Relaxed structures from a DFT study of an adlayer of CN on Mo/N-terminated β-Mo2N(001)

They can include metastable forms and reference structures, such as a clean host or a free molecule. Learned potentials proposed many of the starting structures, and made any amorphous part.

A slab (C14Mo72N50), relaxed in rev-vdW-DF2 with the first 72 atoms held:
136
Lattice="12.0037 0 0 -3.0009 9.0027 0 0 0 27.5" pbc="T T F"
Mo 1.511 1.5 6
Mo 7.512 1.5 6
Mo -1.49 4.501 6
Mo 4.511 4.501 6
Mo 1.51 7.502 6
Mo 7.512 7.502 6
N 0.01 0 6.094
N 6.012 0 6.094
N 3.011 3.001 6.094
N 9.013 3.001 6.094
N 0.01 6.002 6.094
N 6.012 6.002 6.094
Mo 4.511 1.5 6.189
Mo 10.513 1.5 6.189
Mo 1.511 4.501 6.189
Mo 7.512 4.501 6.189
Mo -1.49 7.502 6.189
Mo 4.511 7.502 6.189
Mo 3.011 0 7.997
Mo 9.013 0 7.997
Mo 0.01 3.001 7.997
Mo 6.012 3.001 7.997
Mo 3.011 6.002 7.997
Mo 9.013 6.002 7.997
N 1.511 1.5 8.091
N 7.512 1.5 8.091
N -1.49 4.501 8.091
N 4.511 4.501 8.091
N 1.51 7.502 8.091
N 7.512 7.502 8.091
Mo 0.01 0 8.185
Mo 6.012 0 8.185
Mo 3.011 3.001 8.185
Mo 9.013 3.001 8.185
Mo 0.01 6.002 8.185
Mo 6.012 6.002 8.185
Mo 4.511 1.5 9.993
Mo 10.513 1.5 9.993
Mo 1.511 4.501 9.993
Mo 7.512 4.501 9.993
Mo -1.49 7.502 9.993
Mo 4.511 7.502 9.993
N 3.011 0 10.088
N 9.013 0 10.088
N 0.01 3.001 10.088
N 6.012 3.001 10.088
N 3.011 6.002 10.088
N 9.013 6.002 10.088
Mo 1.511 1.5 10.182
Mo 7.512 1.5 10.182
Mo -1.49 4.501 10.182
Mo 4.511 4.501 10.182
Mo 1.51 7.502 10.182
Mo 7.512 7.502 10.182
Mo 0.01 0 11.99
Mo 6.012 0 11.99
Mo 3.011 3.001 11.99
Mo 9.013 3.001 11.99
Mo 0.01 6.002 11.99
Mo 6.012 6.002 11.99
N 4.511 1.5 12.084
N 10.513 1.5 12.084
N 1.511 4.501 12.084
N 7.512 4.501 12.084
N -1.49 7.502 12.084
N 4.511 7.502 12.084
Mo 3.011 0 12.178
Mo 9.013 0 12.178
Mo 0.01 3.001 12.178
Mo 6.012 3.001 12.178
Mo 3.011 6.002 12.178
Mo 9.013 6.002 12.178
Mo 7.503 1.493 13.962
Mo -1.461 4.473 14.008
Mo 4.496 4.488 13.991
N 5.998 6.011 14.02
Mo 1.509 7.499 13.981
N 5.995 0.011 14.13
Mo 1.558 1.498 14.129
N 3.028 3.007 14.094
N 9.011 3 14.055
Mo 1.507 4.523 14.134
N 0.025 5.982 14.119
Mo -1.438 7.403 14.128
Mo 7.513 7.499 14.068
N -2.974 8.976 14.07
Mo 4.495 1.496 14.165
Mo 10.49 1.486 14.157
Mo 7.549 4.523 14.193
Mo 4.513 7.611 14.254
N 7.407 1.472 16.036
N 10.484 4.36 16.018
N 4.506 4.503 16.008
N 7.708 7.576 16.05
Mo -0.011 8.903 16.01
Mo 0.235 0.257 16.104
Mo 0.026 2.922 16.072
Mo 6.009 6.044 16.066
N 1.617 7.531 16.065
Mo 5.997 8.889 16.115
N 1.782 1.662 16.151
Mo 8.856 3.159 16.222
C 1.431 4.64 16.209
Mo 3.07 6.131 16.304
C 10.37 1.524 16.392
Mo 6.012 3.05 16.428
C 4.412 1.636 16.512
Mo 6.075 0.024 16.628
Mo 9.116 5.931 16.555
Mo 2.959 3.37 16.974
C 4.479 7.524 17.036
C 7.584 4.662 17.081
N 11.201 1.5 17.429
N 0.935 4.234 17.411
N 4.221 0.715 17.455
Mo 0.418 6.302 17.547
N 5.677 7.489 17.543
N 6.449 4.775 17.66
N -1.646 8.741 17.846
C -0.809 7.886 17.884
C -1.688 5.494 18.184
C 8.888 2.837 18.277
C 3.443 4.848 18.287
C 8.449 6.777 18.351
C 5.791 2.712 18.469
C 6.654 0.125 18.576
C 2.568 2.507 18.807
N 3.608 5.926 18.751
N -0.887 5.298 19.047
C 1.167 7.168 19.193
N 8.073 7.286 19.336
N 8.986 2.683 19.435
N 5.553 2.685 19.62
N 7.122 0.105 19.655
N 2.243 1.964 19.793
N 1.496 7.637 20.223

A slab (C16Mo72N52), relaxed in rev-vdW-DF2 with the first 72 atoms held:
140
Lattice="12.0037 0 0 -3.0009 9.0027 0 0 0 27.5" pbc="T T F"
Mo 1.511 1.5 6
Mo 7.512 1.5 6
Mo -1.49 4.501 6
Mo 4.511 4.501 6
Mo 1.51 7.502 6
Mo 7.512 7.502 6
N 0.01 0 6.094
N 6.012 0 6.094
N 3.011 3.001 6.094
N 9.013 3.001 6.094
N 0.01 6.002 6.094
N 6.012 6.002 6.094
Mo 4.511 1.5 6.189
Mo 10.513 1.5 6.189
Mo 1.511 4.501 6.189
Mo 7.512 4.501 6.189
Mo -1.49 7.502 6.189
Mo 4.511 7.502 6.189
Mo 3.011 0 7.997
Mo 9.013 0 7.997
Mo 0.01 3.001 7.997
Mo 6.012 3.001 7.997
Mo 3.011 6.002 7.997
Mo 9.013 6.002 7.997
N 1.511 1.5 8.091
N 7.512 1.5 8.091
N -1.49 4.501 8.091
N 4.511 4.501 8.091
N 1.51 7.502 8.091
N 7.512 7.502 8.091
Mo 0.01 0 8.185
Mo 6.012 0 8.185
Mo 3.011 3.001 8.185
Mo 9.013 3.001 8.185
Mo 0.01 6.002 8.185
Mo 6.012 6.002 8.185
Mo 4.511 1.5 9.993
Mo 10.513 1.5 9.993
Mo 1.511 4.501 9.993
Mo 7.512 4.501 9.993
Mo -1.49 7.502 9.993
Mo 4.511 7.502 9.993
N 3.011 0 10.088
N 9.013 0 10.088
N 0.01 3.001 10.088
N 6.012 3.001 10.088
N 3.011 6.002 10.088
N 9.013 6.002 10.088
Mo 1.511 1.5 10.182
Mo 7.512 1.5 10.182
Mo -1.49 4.501 10.182
Mo 4.511 4.501 10.182
Mo 1.51 7.502 10.182
Mo 7.512 7.502 10.182
Mo 0.01 0 11.99
Mo 6.012 0 11.99
Mo 3.011 3.001 11.99
Mo 9.013 3.001 11.99
Mo 0.01 6.002 11.99
Mo 6.012 6.002 11.99
N 4.511 1.5 12.084
N 10.513 1.5 12.084
N 1.511 4.501 12.084
N 7.512 4.501 12.084
N -1.49 7.502 12.084
N 4.511 7.502 12.084
Mo 3.011 0 12.178
Mo 9.013 0 12.178
Mo 0.01 3.001 12.178
Mo 6.012 3.001 12.178
Mo 3.011 6.002 12.178
Mo 9.013 6.002 12.178
Mo 1.524 1.522 13.93
Mo 7.525 1.522 13.928
Mo 4.495 4.467 13.912
Mo 10.497 4.468 13.909
N 0.019 6.004 14.041
N 6.021 6.005 14.039
Mo 1.532 7.492 13.982
Mo 7.534 7.492 13.985
N 3.006 3.009 14.068
N 9.007 3.01 14.069
N -2.963 8.984 14.089
N 3.039 8.985 14.09
Mo 4.501 1.464 14.212
Mo 10.502 1.464 14.211
Mo 1.479 4.494 14.206
Mo 7.48 4.494 14.207
Mo -1.426 7.534 14.214
Mo 4.577 7.536 14.211
N 1.788 7.328 15.924
N 7.796 7.322 15.923
N 1.595 1.642 16.015
N 7.593 1.641 16.014
N 4.419 4.458 15.957
N 10.426 4.46 15.956
Mo -0.124 2.939 16.105
Mo 5.878 2.939 16.108
Mo 2.972 0.21 16.215
Mo 8.968 0.21 16.213
Mo 5.888 5.944 16.191
Mo -0.107 5.951 16.195
Mo 0.085 0.007 16.326
Mo 6.082 0.009 16.329
C 1.503 4.497 16.321
C 7.505 4.499 16.322
Mo 3.154 2.928 16.573
Mo 9.155 2.929 16.566
C -1.45 7.595 16.636
C 4.547 7.592 16.625
Mo 3.108 6.053 16.757
Mo 9.12 6.053 16.752
C 4.608 1.524 16.978
C 10.608 1.52 16.964
N -0.324 7.593 17.343
N 5.674 7.59 17.334
N 2.065 4.44 17.516
N 8.071 4.443 17.515
N 4.508 0.385 17.584
N 10.508 0.383 17.573
C -0.874 5.483 18.113
C 5.123 5.483 18.113
C 0.863 0.298 18.248
C 6.868 0.295 18.248
C 0.08 2.984 18.172
C 6.086 2.986 18.175
C 2.214 6.769 18.5
C 8.222 6.769 18.494
C 3.186 2.602 18.58
C 9.187 2.598 18.572
N -1.725 5.427 18.933
N 4.272 5.43 18.932
N 1.365 0.264 19.308
N 7.372 0.259 19.307
N 0.173 3.017 19.342
N 6.18 3.02 19.344
N 7.622 7.1 19.445
N 1.62 7.101 19.453
N 3.233 2.443 19.745
N 9.234 2.438 19.738

A slab (C16Mo72N52), relaxed in rev-vdW-DF2 with the first 72 atoms held:
140
Lattice="12.0037 0 0 -3.0009 9.0027 0 0 0 27.5" pbc="T T F"
Mo 1.511 1.5 6
Mo 7.512 1.5 6
Mo -1.49 4.501 6
Mo 4.511 4.501 6
Mo 1.51 7.502 6
Mo 7.512 7.502 6
N 0.01 0 6.094
N 6.012 0 6.094
N 3.011 3.001 6.094
N 9.013 3.001 6.094
N 0.01 6.002 6.094
N 6.012 6.002 6.094
Mo 4.511 1.5 6.189
Mo 10.513 1.5 6.189
Mo 1.511 4.501 6.189
Mo 7.512 4.501 6.189
Mo -1.49 7.502 6.189
Mo 4.511 7.502 6.189
Mo 3.011 0 7.997
Mo 9.013 0 7.997
Mo 0.01 3.001 7.997
Mo 6.012 3.001 7.997
Mo 3.011 6.002 7.997
Mo 9.013 6.002 7.997
N 1.511 1.5 8.091
N 7.512 1.5 8.091
N -1.49 4.501 8.091
N 4.511 4.501 8.091
N 1.51 7.502 8.091
N 7.512 7.502 8.091
Mo 0.01 0 8.185
Mo 6.012 0 8.185
Mo 3.011 3.001 8.185
Mo 9.013 3.001 8.185
Mo 0.01 6.002 8.185
Mo 6.012 6.002 8.185
Mo 4.511 1.5 9.993
Mo 10.513 1.5 9.993
Mo 1.511 4.501 9.993
Mo 7.512 4.501 9.993
Mo -1.49 7.502 9.993
Mo 4.511 7.502 9.993
N 3.011 0 10.088
N 9.013 0 10.088
N 0.01 3.001 10.088
N 6.012 3.001 10.088
N 3.011 6.002 10.088
N 9.013 6.002 10.088
Mo 1.511 1.5 10.182
Mo 7.512 1.5 10.182
Mo -1.49 4.501 10.182
Mo 4.511 4.501 10.182
Mo 1.51 7.502 10.182
Mo 7.512 7.502 10.182
Mo 0.01 0 11.99
Mo 6.012 0 11.99
Mo 3.011 3.001 11.99
Mo 9.013 3.001 11.99
Mo 0.01 6.002 11.99
Mo 6.012 6.002 11.99
N 4.511 1.5 12.084
N 10.513 1.5 12.084
N 1.511 4.501 12.084
N 7.512 4.501 12.084
N -1.49 7.502 12.084
N 4.511 7.502 12.084
Mo 3.011 0 12.178
Mo 9.013 0 12.178
Mo 0.01 3.001 12.178
Mo 6.012 3.001 12.178
Mo 3.011 6.002 12.178
Mo 9.013 6.002 12.178
N 0.025 0.04 14.04
Mo 1.524 1.514 14.011
Mo 7.511 1.523 13.977
N 9.011 3.03 14.008
Mo -1.466 4.479 13.995
N 6.079 6.049 14.033
Mo 1.554 7.454 13.958
N 6.04 0.01 14.12
N 3.036 3.005 14.119
Mo 7.446 4.449 14.145
Mo 4.491 4.46 14.103
N 0.019 6.009 14.07
Mo 10.457 1.443 14.166
Mo 4.556 1.489 14.186
Mo 1.525 4.489 14.206
Mo -1.6 7.434 14.203
Mo 4.58 7.578 14.214
Mo 7.621 7.508 14.254
N 8.988 7.1 15.721
Mo 0.139 8.94 15.904
N 7.479 1.683 16.005
Mo 3.078 5.862 16.04
Mo 5.901 5.884 16.018
N 1.441 7.243 16.026
N 1.655 1.54 16.065
Mo -0.055 2.881 16.091
N 10.5 4.439 16.07
Mo 9.158 2.933 16.169
Mo 5.963 3.012 16.198
Mo -0.367 6.093 16.266
Mo 0.27 0.026 16.354
Mo 8.667 0.11 16.381
Mo 3.063 3.251 16.396
C 7.574 4.51 16.397
C 1.226 4.574 16.466
C 4.474 1.571 16.568
C 4.411 7.402 16.655
Mo 2.746 8.673 16.742
C 10.527 1.417 16.756
N 4.581 4.653 17.186
N 7.673 5.511 17.181
N -1.121 8.008 17.287
N 10.488 0.302 17.395
N 5.513 7.305 17.389
N 4.106 0.709 17.523
N 2.029 4.851 17.452
Mo 9.271 6.612 17.695
C 7.064 0.378 18.215
C 0.038 2.865 18.158
C 9.097 3.191 18.221
C 6.139 2.834 18.252
C -0.715 5.771 18.309
C -1.931 8.526 18.266
C 2.991 2.803 18.412
C 4.582 4.999 18.49
C 2.245 7.675 18.49
N 8.138 0.579 18.676
N 0.011 2.856 19.33
N 9.035 3.52 19.346
N -1.335 5.873 19.324
N 6.113 2.785 19.423
C 8.132 6.991 19.377
N 1.801 7.129 19.424
N 2.997 2.615 19.57
N 4.568 5.433 19.579
C -1.664 8.955 19.568
N 7.371 7.258 20.229
N 1.495 0.256 20.685

A slab (C16Mo72N52), relaxed in rev-vdW-DF2 with the first 72 atoms held:
140
Lattice="12.0037 0 0 -3.0009 9.0027 0 0 0 27.5" pbc="T T F"
Mo 1.511 1.5 6
Mo 7.512 1.5 6
Mo -1.49 4.501 6
Mo 4.511 4.501 6
Mo 1.51 7.502 6
Mo 7.512 7.502 6
N 0.01 0 6.094
N 6.012 0 6.094
N 3.011 3.001 6.094
N 9.013 3.001 6.094
N 0.01 6.002 6.094
N 6.012 6.002 6.094
Mo 4.511 1.5 6.189
Mo 10.513 1.5 6.189
Mo 1.511 4.501 6.189
Mo 7.512 4.501 6.189
Mo -1.49 7.502 6.189
Mo 4.511 7.502 6.189
Mo 3.011 0 7.997
Mo 9.013 0 7.997
Mo 0.01 3.001 7.997
Mo 6.012 3.001 7.997
Mo 3.011 6.002 7.997
Mo 9.013 6.002 7.997
N 1.511 1.5 8.091
N 7.512 1.5 8.091
N -1.49 4.501 8.091
N 4.511 4.501 8.091
N 1.51 7.502 8.091
N 7.512 7.502 8.091
Mo 0.01 0 8.185
Mo 6.012 0 8.185
Mo 3.011 3.001 8.185
Mo 9.013 3.001 8.185
Mo 0.01 6.002 8.185
Mo 6.012 6.002 8.185
Mo 4.511 1.5 9.993
Mo 10.513 1.5 9.993
Mo 1.511 4.501 9.993
Mo 7.512 4.501 9.993
Mo -1.49 7.502 9.993
Mo 4.511 7.502 9.993
N 3.011 0 10.088
N 9.013 0 10.088
N 0.01 3.001 10.088
N 6.012 3.001 10.088
N 3.011 6.002 10.088
N 9.013 6.002 10.088
Mo 1.511 1.5 10.182
Mo 7.512 1.5 10.182
Mo -1.49 4.501 10.182
Mo 4.511 4.501 10.182
Mo 1.51 7.502 10.182
Mo 7.512 7.502 10.182
Mo 0.01 0 11.99
Mo 6.012 0 11.99
Mo 3.011 3.001 11.99
Mo 9.013 3.001 11.99
Mo 0.01 6.002 11.99
Mo 6.012 6.002 11.99
N 4.511 1.5 12.084
N 10.513 1.5 12.084
N 1.511 4.501 12.084
N 7.512 4.501 12.084
N -1.49 7.502 12.084
N 4.511 7.502 12.084
Mo 3.011 0 12.178
Mo 9.013 0 12.178
Mo 0.01 3.001 12.178
Mo 6.012 3.001 12.178
Mo 3.011 6.002 12.178
Mo 9.013 6.002 12.178
Mo 4.49 4.475 13.911
Mo 10.492 4.475 13.911
Mo 1.502 7.518 13.944
Mo 7.504 7.518 13.944
Mo 1.521 1.515 13.994
Mo 7.522 1.514 13.995
N 2.982 3.04 14.067
N 8.984 3.04 14.067
N -0.026 6.027 14.09
N 5.976 6.027 14.09
N -2.994 8.998 14.072
N 3.008 8.998 14.072
Mo 4.531 1.529 14.183
Mo 10.533 1.529 14.183
Mo 1.395 4.493 14.177
Mo 7.397 4.493 14.177
Mo -1.476 7.53 14.241
Mo 4.526 7.53 14.241
N 1.636 7.418 15.946
N 7.637 7.418 15.945
N 4.433 4.508 15.956
N 10.435 4.508 15.956
Mo 0.141 8.994 16.036
Mo 6.143 8.994 16.036
N 1.635 1.61 16.064
N 7.637 1.61 16.065
Mo -0.112 2.966 16.053
Mo 5.889 2.966 16.053
C 1.507 4.553 16.221
C 7.508 4.553 16.221
Mo 0.236 0.108 16.332
Mo 6.239 0.106 16.333
Mo -0.106 6.113 16.265
Mo 5.896 6.112 16.265
Mo 3.194 2.886 16.506
Mo 9.196 2.887 16.507
Mo 3.144 6.171 16.794
Mo 9.145 6.171 16.795
C 4.582 1.49 16.937
C 10.583 1.491 16.938
C -1.484 7.699 17.141
C 4.518 7.699 17.144
N 2.095 4.467 17.375
N 8.096 4.466 17.375
N 4.601 0.386 17.588
N 10.603 0.387 17.589
N -0.287 7.668 17.607
N 5.715 7.668 17.608
C 0.085 3.053 18.128
C 6.086 3.052 18.128
C -0.89 5.462 18.102
C 5.111 5.461 18.102
C 0.831 0.395 18.33
C 6.832 0.392 18.33
C 3.165 2.557 18.509
C 9.168 2.559 18.509
C 2.25 6.808 18.551
C 8.254 6.811 18.552
N 4.216 5.332 18.867
N 10.217 5.332 18.866
N 0.202 3.145 19.291
N 6.203 3.144 19.291
N 1.132 0.382 19.464
N 7.131 0.38 19.465
N 1.701 7.073 19.552
N 7.709 7.079 19.554
N 3.19 2.383 19.673
N 9.194 2.386 19.674
